Relaxed surfaces of Li2VF6 (R-3)

Miller indices refer to the conventional cell with roughly a = 4.9 Å, c = 39.7 Å. A slab's termination, or an adsorbate's site, needn't be the most stable one. Unless it was free, the lattice is the bulk crystal's, which may come from another functional.

A (0001) slab (18 F, 6 Li and 3 V atoms, net moment 3 μB), relaxed in r2SCAN+rVV10 with the first 9 atoms held:
27
Lattice="4.9016 0 0 -2.4169 4.2703 0 0 0 25.3924" pbc="T T F"
Li 2.334 4.236 10.71
F 0.64 1.528 11.635
F 3.277 2.777 11.631
F 0.627 4.172 11.626
V -0.115 2.828 12.696
F 4.044 1.483 13.766
F 1.394 2.879 13.762
F -0.87 4.128 13.758
Li 2.338 1.42 14.683
F 0.649 4.089 7.269
F 0.671 1.524 7.355
F 3.273 2.861 7.354
Li 4.717 0.01 8.024
V -0.12 2.811 8.283
F 4.06 1.374 9.388
F 1.43 2.898 9.407
F -0.957 4.121 9.407
Li 2.335 1.373 10.405
Li 4.753 0.012 14.988
F 3.029 0.011 16.005
F 0.727 1.535 15.985
F 3.242 2.758 15.985
V -0.11 2.844 17.11
Li 2.372 1.375 17.369
F 1.398 2.795 18.039
F -0.902 4.132 18.037
F -0.879 1.567 18.123

A (10-11) slab (54 F, 18 Li and 9 V atoms, net moment 9 μB), relaxed in r2SCAN+rVV10 with the first 27 atoms held:
81
Lattice="4.9068 0 0 -2.3891 13.2799 0 0 0 26.6645" pbc="T T F"
F -0.654 6.096 11.526
F 0.779 3.969 11.638
Li 2.551 2.973 11.7
F 4.181 1.768 11.926
Li 0.122 11.993 12.091
F -1.612 12.919 12.104
Li 0.179 9.319 12.346
F 1.688 10.687 12.312
F -1.538 8.668 12.559
F 1.598 6.145 12.77
V 0.09 5.221 12.915
F 3.444 4.112 13.108
F 1.582 1.885 13.212
V 0.078 0.831 13.332
F 1.092 13.056 13.452
F -0.769 10.829 13.557
V 2.584 9.72 13.75
F 1.076 8.795 13.894
F -0.695 6.273 14.106
Li 2.495 5.622 14.319
F 0.986 4.254 14.352
F 4.286 2.021 14.561
Li 2.552 2.948 14.573
F -1.506 13.173 14.739
F 1.895 10.972 15.026
Li 0.123 11.968 14.965
F -1.579 8.845 15.139
F 1.862 5.629 7.249
F 3.367 3.5 7.469
Li 0.028 2.492 7.712
F 1.647 1.293 7.816
F 0.986 12.638 7.96
F -0.731 10.415 8.122
F 0.995 8.411 8.173
Li 2.555 11.615 8.152
Li 2.479 7.326 8.41
F -0.923 5.87 8.512
V 2.533 4.692 8.597
F 0.98 3.652 8.776
F 4.052 1.546 9.076
V 2.52 0.482 9.157
F -1.377 12.642 9.329
F -1.275 8.314 9.439
V 0.145 9.51 9.379
F 1.697 10.549 9.427
F 1.737 6.035 9.671
Li 0.003 6.666 9.936
F 3.261 3.885 10.076
F 1.759 1.662 10.38
Li 0.085 2.719 10.372
F 0.9 12.819 10.54
F 0.823 8.483 10.728
F -0.601 10.559 10.801
Li 2.589 11.639 10.811
Li 0.085 3.301 15.853
F 3.275 4.382 15.863
F 1.851 6.458 15.937
F 1.774 2.122 16.125
Li 2.589 12.221 16.293
F 0.915 13.279 16.285
F -0.587 11.056 16.588
Li 2.671 8.275 16.728
F 0.937 8.906 16.993
F 0.977 4.391 17.238
F -0.958 6.627 17.226
F 4.051 2.299 17.336
V 2.529 5.431 17.285
V 2.543 1.179 17.507
F 1.011 0.115 17.588
F 1.694 11.289 17.889
V 0.141 10.249 18.067
F -1.31 9.071 18.152
Li 0.196 7.615 18.254
Li 0.119 3.326 18.513
F 3.405 4.526 18.542
F 1.679 6.529 18.492
F 1.688 2.303 18.705
F 3.416 0.368 18.848
Li 2.646 12.449 18.953
F -0.693 11.441 19.196
F 0.812 9.312 19.416

A (0001) slab (36 F, 12 Li and 6 V atoms, net moment 6 μB), relaxed in r2SCAN+rVV10 with the first 28 atoms held:
54
Lattice="4.9016 0 0 -2.4169 4.2703 0 0 0 38.6093" pbc="T T F"
V -0.115 2.828 12.696
F 4.044 1.483 13.766
F 1.394 2.879 13.762
F -0.87 4.128 13.758
Li 2.338 1.42 14.683
Li 4.753 0.012 14.987
F 3.028 0.012 16.004
F 0.728 1.534 15.984
F 3.24 2.758 15.985
V -0.11 2.844 17.107
Li 2.371 1.375 17.368
F 1.397 2.795 18.038
F -0.9 4.13 18.041
F -0.873 1.558 18.112
F 2.945 2.656 20.497
F 2.972 0.083 20.569
F 0.675 1.418 20.572
Li -0.3 2.839 21.241
V 2.182 1.37 21.502
F 3.733 1.455 22.624
F 1.344 2.68 22.625
F -0.956 4.202 22.605
Li 2.22 4.201 23.622
Li -0.266 2.793 23.927
F 0.677 1.334 24.847
F 2.929 2.73 24.843
F 2.942 0.085 24.852
V 2.187 1.385 25.913
F 0.649 4.089 7.269
F 0.671 1.524 7.355
F 3.273 2.861 7.354
Li 4.717 0.01 8.024
V -0.12 2.811 8.283
F 4.06 1.374 9.388
F 1.43 2.898 9.407
F -0.957 4.121 9.407
Li 2.335 1.373 10.405
Li 2.334 4.236 10.71
F 0.64 1.528 11.635
F 3.277 2.777 11.631
F 0.627 4.172 11.626
F 1.444 0.041 26.983
F 3.696 1.437 26.979
F 1.432 2.686 26.974
Li 2.222 4.248 27.899
Li -0.263 2.84 28.205
F 3.029 0.092 29.202
F 0.642 1.315 29.202
F 2.914 2.839 29.222
V 2.192 1.402 30.327
Li 2.257 4.203 30.585
F 1.423 0.125 31.34
F 3.7 1.352 31.255
F 1.4 2.69 31.254
